Relaxed structures: Fm-3m Al(111) on I4/mcm CuAl2(101)

7 cells of Al(111) on 2 of CuAl2(101), with [1-21] along [1-1-1]; the film is strained by −0.1% and −4.1% in the plane and +1.9% along its normal. The learned potential PET-MAD placed the film on the substrate, for up to three pairs of terminations. DFT then relaxed up to 6 Å on each side of the interface, with the rest of the substrate held and the rest of the film rigid, and the same atoms of each slab alone.

The interface (Al70Cu14), relaxed in r2SCAN+rVV10:
84
Lattice="4.8661 0 0 2.3588 9.442 0 0 0 38.4" pbc="T T F"
Al 2.138 3.752 6.511
Al 3.317 8.473 6.511
Cu 1.773 1.366 6.706
Cu 2.953 6.087 6.706
Al 4.228 1.976 7.083
Al 5.408 6.697 7.083
Al 4.152 4.458 8.271
Al 5.332 9.18 8.271
Cu 0.515 0.364 8.627
Cu 1.694 5.085 8.627
Al 1.701 2.562 8.986
Al 2.88 7.283 8.986
Al 4.077 1.953 10.138
Al 5.257 6.674 10.138
Cu 5.334 4.157 10.501
Cu 6.513 8.878 10.501
Al 1.725 0.112 10.825
Al 2.905 4.833 10.825
Al 1.695 2.533 12.011
Al 2.874 7.254 12.011
Cu 4.128 3.224 12.351
Cu 5.307 7.944 12.351
Al 4.208 0.696 12.691
Al 5.388 5.417 12.691
Al 1.688 0.1 13.86
Al 2.866 4.824 13.856
Cu 2.94 2.297 14.206
Cu 4.108 7.015 14.216
Al 5.372 2.963 14.557
Al 6.531 7.685 14.568
Al 4.239 0.649 15.694
Al 5.354 5.378 15.721
Cu 1.747 1.345 16.072
Cu 2.862 6.087 16.083
Al 2.988 3.604 16.403
Al 4.193 8.311 16.424
Al 5.357 2.99 17.561
Al 6.537 7.713 17.699
Cu 0.647 0.468 18.122
Al 3.15 1.369 18.058
Cu 1.66 5.108 18.084
Al 4.159 6.054 18.095
Al 2.49 3.432 19.898
Al 4.842 2.049 20.205
Al 4.947 4.7 20.244
Al 2.434 6.138 20.239
Al 2.301 8.804 20.24
Al 4.821 7.483 20.28
Al 2.327 0.715 20.416
Al 3.263 2.085 22.644
Al 5.705 3.411 22.625
Al 3.233 4.756 22.583
Al 5.66 6.108 22.607
Al 3.223 7.473 22.64
Al 0.812 0.727 22.677
Al 5.641 8.808 22.699
Al 4.089 0.681 25.033
Al 1.645 2.03 25.033
Al 4.068 3.378 25.033
Al 1.624 4.727 25.033
Al 4.046 6.076 25.033
Al 6.469 7.425 25.033
Al 4.025 8.774 25.033
Al 2.467 0.681 27.373
Al 4.889 2.03 27.373
Al 2.446 3.378 27.373
Al 4.868 4.727 27.373
Al 2.424 6.076 27.373
Al 4.847 7.425 27.373
Al 2.403 8.774 27.373
Al 0.865 0.691 29.708
Al 3.287 2.04 29.708
Al 5.71 3.389 29.708
Al 3.266 4.738 29.708
Al 5.689 6.086 29.708
Al 3.245 7.435 29.708
Al 5.667 8.784 29.708
Al 4.122 0.698 32.067
Al 1.678 2.047 32.067
Al 4.101 3.396 32.067
Al 1.657 4.745 32.067
Al 4.079 6.093 32.067
Al 6.502 7.442 32.067
Al 4.058 8.791 32.067

The strained slab of Fm-3m Al(111) alone (Al42), relaxed in r2SCAN+rVV10:
42
Lattice="4.8661 0 0 2.3588 9.442 0 0 0 25.6" pbc="T T F"
Al 2.447 0.74 6.89
Al 4.869 2.089 6.891
Al 2.425 3.438 6.89
Al 4.848 4.787 6.89
Al 2.404 6.136 6.89
Al 4.827 7.484 6.89
Al 2.383 8.833 6.891
Al 0.854 0.731 9.272
Al 3.276 2.08 9.272
Al 5.699 3.429 9.272
Al 3.255 4.778 9.272
Al 5.678 6.126 9.272
Al 3.234 7.475 9.272
Al 5.656 8.824 9.272
Al 4.11 0.729 11.628
Al 1.666 2.078 11.628
Al 4.089 3.427 11.628
Al 1.645 4.776 11.628
Al 4.068 6.125 11.628
Al 6.49 7.474 11.628
Al 4.046 8.822 11.628
Al 2.488 0.729 13.967
Al 4.91 2.078 13.967
Al 2.467 3.427 13.967
Al 4.889 4.776 13.967
Al 2.446 6.125 13.967
Al 4.868 7.474 13.967
Al 2.424 8.822 13.967
Al 0.886 0.74 16.302
Al 3.309 2.089 16.302
Al 0.865 3.438 16.302
Al 3.287 4.786 16.302
Al 5.71 6.135 16.302
Al 3.266 7.484 16.302
Al 5.689 8.833 16.302
Al 4.143 0.747 18.662
Al 1.699 2.096 18.662
Al 4.122 3.445 18.662
Al 1.678 4.793 18.662
Al 4.101 6.142 18.662
Al 6.523 7.491 18.662
Al 4.079 8.84 18.662
